Relaxed surfaces of ThOs4Sb12 (Im-3)

Miller indices refer to the conventional cell with roughly a = 9.3 Å. A slab's termination, or an adsorbate's site, needn't be the most stable one. Unless it was free, the lattice is the bulk crystal's, which may come from another functional.

A (100) slab (12 Os, 36 Sb and 3 Th atoms), relaxed in r2SCAN with the first 17 atoms held:
51
Lattice="9.3443 0 0 0 9.3443 0 0 0 28.1761" pbc="T T F"
Sb 0 1.46 12.525
Sb 1.503 4.672 12.482
Sb 7.842 4.672 12.482
Sb 0 7.884 12.525
Os 2.336 2.336 13.358
Os 7.008 2.336 13.358
Os 2.336 7.008 13.358
Os 7.008 7.008 13.358
Sb 3.169 0 14.234
Sb 6.175 0 14.234
Sb 4.672 3.212 14.191
Sb 4.672 6.132 14.191
Th 0 0 15.694
Sb 1.46 3.169 15.694
Sb 7.884 3.169 15.694
Sb 1.46 6.175 15.694
Sb 7.884 6.175 15.694
Sb 3.146 0 7.874
Sb 6.198 0 7.874
Sb 4.672 3.262 7.987
Sb 4.672 6.082 7.987
Os 2.412 2.303 8.786
Os 6.932 2.303 8.786
Os 2.412 7.041 8.786
Os 6.932 7.041 8.786
Sb 0 1.439 9.445
Sb 1.492 4.672 9.438
Sb 7.852 4.672 9.438
Sb 0 7.905 9.445
Sb 3.207 1.495 11.042
Sb 6.137 1.495 11.042
Th 4.672 4.672 11.032
Sb 3.207 7.85 11.042
Sb 6.137 7.85 11.042
Sb 4.672 3.135 17.101
Sb 4.672 6.209 17.101
Sb 3.182 0 17.236
Sb 6.162 0 17.236
Os 2.353 2.356 18.097
Os 6.992 2.356 18.097
Os 2.353 6.988 18.097
Os 6.992 6.988 18.097
Sb 0 1.375 18.725
Sb 0 7.969 18.725
Sb 1.42 4.672 18.888
Sb 7.924 4.672 18.888
Th 4.672 4.672 19.76
Sb 3.198 1.526 20.504
Sb 6.146 1.526 20.504
Sb 3.198 7.818 20.504
Sb 6.146 7.818 20.504

A (310) slab (16 Os, 48 Sb and 4 Th atoms), relaxed in r2SCAN:
68
Lattice="9.3443 0 0 -4.6722 14.7746 0 0 0 27.4397" pbc="T T F"
Os 2.342 0.011 8.072
Sb -1.525 10.478 8.606
Sb 4.678 5.424 8.703
Sb 1.525 10.533 8.663
Sb -0.042 0.343 8.787
Sb 3.256 2.019 9.287
Sb 6.207 1.994 9.268
Os 2.362 4.497 9.44
Os 6.979 4.491 9.45
Sb -1.365 6.867 9.425
Sb 1.389 6.891 9.409
Sb 0.003 3.405 9.68
Sb 4.681 8.225 9.699
Sb 1.528 13.31 9.71
Th 4.414 11.874 9.82
Sb -1.509 13.167 9.788
Os -2.368 8.973 10.635
Os 2.402 8.981 10.664
Sb 4.695 14.433 11.717
Sb 3.186 4.54 11.821
Sb 6.135 4.517 11.822
Sb 0.01 9.427 11.764
Sb 3.224 1.034 12.121
Sb 6.156 1.029 12.107
Os 2.37 13.292 12.239
Th -0.02 5.634 12.34
Sb -3.173 10.827 12.319
Os -2.324 13.3 12.286
Sb 3.148 10.803 12.38
Sb 0.009 2.442 12.564
Sb 3.162 7.324 12.671
Sb 6.185 7.323 12.658
Sb 0.022 12.235 12.864
Os 7.017 2.948 13.72
Os 2.345 2.961 13.72
Sb 0.022 8.45 14.576
Sb -3.16 13.362 14.781
Sb 3.162 13.36 14.769
Sb 4.681 3.468 14.876
Th 4.652 0.276 15.1
Sb 3.148 9.881 15.06
Sb 6.171 9.857 15.12
Os -2.324 7.384 15.154
Os 2.37 7.393 15.2
Sb -1.448 4.876 15.319
Sb 1.484 4.881 15.333
Sb 1.463 1.393 15.618
Sb 7.858 1.37 15.619
Sb 4.695 6.251 15.723
Sb 0.01 11.257 15.676
Os -2.368 11.712 16.805
Os 2.402 11.704 16.775
Th 4.414 8.811 17.619
Sb 1.528 7.374 17.729
Sb -1.509 7.517 17.652
Sb 4.681 12.46 17.741
Sb 4.675 2.505 17.76
Os 2.306 1.419 17.99
Os 7.034 1.413 18
Sb -1.365 13.818 18.014
Sb 1.389 13.793 18.031
Sb 1.534 3.916 18.172
Sb 7.928 3.891 18.153
Sb 0.005 0.486 18.737
Sb 4.63 5.566 18.653
Sb -1.525 10.207 18.833
Sb 1.525 10.151 18.776
Os 7.014 5.898 19.367

A (110) slab (8 Os, 24 Sb and 2 Th atoms), relaxed in r2SCAN with the first 12 atoms held:
34
Lattice="8.0924 0 0 -2.6975 7.6296 0 0 0 27.8022" pbc="T T F"
Os 1.349 1.907 12.322
Sb 1.711 4.513 12.292
Os 4.046 5.722 12.322
Sb -1.711 6.932 12.352
Sb 5.419 0.102 13.385
Sb 7.106 2.486 13.385
Sb -0.025 5.74 14.417
Sb 2.673 1.992 14.593
Sb 4.408 4.446 14.593
Th 0 0 15.626
Os 4.046 0 15.626
Os -1.349 3.815 15.626
Sb 1.688 0.694 7.837
Sb 5.462 1.86 7.81
Sb 5.304 5.807 7.837
Os 3.983 0.219 9.053
Os 6.516 3.801 9.053
Th 2.951 3.635 9.46
Sb 0.116 5.64 9.935
Sb 0.02 1.832 10.003
Sb 3.675 7 10.003
Sb 3.69 1.24 11.344
Sb 5.456 3.737 11.344
Sb 0.976 3.219 16.633
Sb 2.686 5.636 16.633
Sb 5.429 1.884 16.918
Sb -1.657 5.104 17.921
Sb 0.031 7.49 17.921
Sb 7.261 0.588 18.763
Os 1.358 1.925 18.761
Os 4.033 5.708 18.761
Sb 3.601 3.176 18.946
Sb 0.12 3.872 20.004
Sb 1.785 6.226 20.004

A (301) slab (16 Os, 48 Sb and 4 Th atoms), relaxed in r2SCAN with the first 27 atoms held:
68
Lattice="9.3443 0 0 4.6722 14.7746 0 0 0 27.5433" pbc="T T F"
Sb 4.672 2.388 11.689
Sb 4.672 12.203 11.792
Sb 7.884 8.917 12.281
Sb 10.805 8.917 12.281
Sb 3.169 5.448 12.664
Sb 6.175 5.448 12.664
Sb 1.503 0.462 12.848
Sb 7.842 0.462 12.848
Os 2.336 2.955 12.756
Os 7.008 2.955 12.756
Sb 7.884 11.768 13.231
Sb 10.805 11.768 13.231
Sb 4.672 8.482 13.72
Sb 9.344 3.522 13.823
Th 4.672 0 14.233
Os 2.336 7.387 14.233
Os 7.008 7.387 14.233
Sb 4.672 11.252 14.643
Sb 9.344 6.293 14.747
Sb 3.212 3.007 15.236
Sb 6.132 3.007 15.236
Sb 6.175 14.313 15.619
Sb 12.514 14.313 15.619
Os 7.008 11.82 15.711
Os 11.68 11.82 15.711
Sb 7.842 9.327 15.803
Sb 10.847 9.327 15.803
Sb 9.344 5.432 7.889
Os 2.302 4.416 8.498
Os 7.042 4.416 8.498
Sb 4.672 3.489 8.608
Sb 9.344 8.118 8.848
Th 4.672 12.135 8.87
Sb 1.492 0.125 9.17
Sb 7.853 0.125 9.17
Sb 7.818 11.336 9.533
Sb 10.871 11.336 9.533
Sb 3.173 6.416 9.801
Sb 6.171 6.416 9.801
Os 7.08 8.879 9.885
Os 11.608 8.879 9.885
Sb 1.465 2.908 10.307
Sb 7.88 2.908 10.307
Sb 4.672 9.408 10.741
Sb 9.344 14.375 10.977
Os 6.981 13.315 11.171
Os 11.708 13.315 11.171
Th 9.344 5.954 11.347
Sb 3.21 5.85 16.148
Sb 6.135 5.85 16.148
Sb 9.344 12.517 16.715
Sb 9.344 2.626 16.79
Th 4.672 8.864 16.94
Os 2.354 1.476 17.243
Os 6.99 1.476 17.243
Sb 4.672 0.351 17.576
Sb 9.344 5.418 17.729
Sb 6.156 11.747 18.219
Sb 12.532 11.747 18.219
Os 2.474 6.034 18.568
Os 6.871 6.034 18.568
Sb 7.807 8.478 18.615
Sb 10.882 8.478 18.615
Sb 3.113 3.511 18.675
Sb 6.232 3.511 18.675
Sb 6.11 14.621 19.152
Sb 12.579 14.621 19.152
Sb 4.672 6.577 19.69

A (301) slab (16 Os, 48 Sb and 4 Th atoms), relaxed in r2SCAN with the first 27 atoms held:
68
Lattice="9.3443 0 0 4.6722 14.7746 0 0 0 27.5433" pbc="T T F"
Sb 4.672 2.388 11.689
Sb 4.672 12.203 11.792
Sb 7.884 8.917 12.281
Sb 10.805 8.917 12.281
Sb 3.169 5.448 12.664
Sb 6.175 5.448 12.664
Sb 1.503 0.462 12.848
Sb 7.842 0.462 12.848
Os 2.336 2.955 12.756
Os 7.008 2.955 12.756
Sb 7.884 11.768 13.231
Sb 10.805 11.768 13.231
Sb 4.672 8.482 13.72
Sb 9.344 3.522 13.823
Th 4.672 0 14.233
Os 2.336 7.387 14.233
Os 7.008 7.387 14.233
Sb 4.672 11.252 14.643
Sb 9.344 6.293 14.747
Sb 3.212 3.007 15.236
Sb 6.132 3.007 15.236
Sb 6.175 14.313 15.619
Sb 12.514 14.313 15.619
Os 7.008 11.82 15.711
Os 11.68 11.82 15.711
Sb 7.842 9.327 15.803
Sb 10.847 9.327 15.803
Sb 9.344 5.437 7.885
Sb 4.672 3.527 8.521
Os 2.301 4.426 8.492
Os 7.043 4.426 8.492
Sb 9.344 8.131 8.836
Th 4.672 12.157 8.872
Sb 1.498 0.134 9.171
Sb 7.847 0.134 9.171
Sb 7.819 11.339 9.544
Sb 10.87 11.339 9.544
Sb 3.176 6.418 9.802
Sb 6.169 6.418 9.802
Os 7.085 8.882 9.883
Os 11.604 8.882 9.883
Sb 1.468 2.914 10.302
Sb 7.876 2.914 10.302
Sb 4.672 9.412 10.74
Sb 9.344 14.394 10.971
Os 6.978 13.313 11.171
Os 11.711 13.313 11.171
Th 9.344 5.946 11.336
Sb 3.208 5.849 16.148
Sb 6.136 5.849 16.148
Sb 9.344 12.519 16.713
Sb 9.344 2.629 16.789
Th 4.672 8.838 16.941
Os 2.355 1.477 17.241
Os 6.989 1.477 17.241
Sb 4.672 0.353 17.581
Sb 9.344 5.414 17.736
Sb 6.156 11.742 18.219
Sb 12.532 11.742 18.219
Os 2.472 6.033 18.566
Os 6.872 6.033 18.566
Sb 7.817 8.473 18.616
Sb 10.871 8.473 18.616
Sb 3.118 3.513 18.678
Sb 6.226 3.513 18.678
Sb 6.106 14.616 19.137
Sb 12.583 14.616 19.137
Sb 4.672 6.589 19.685
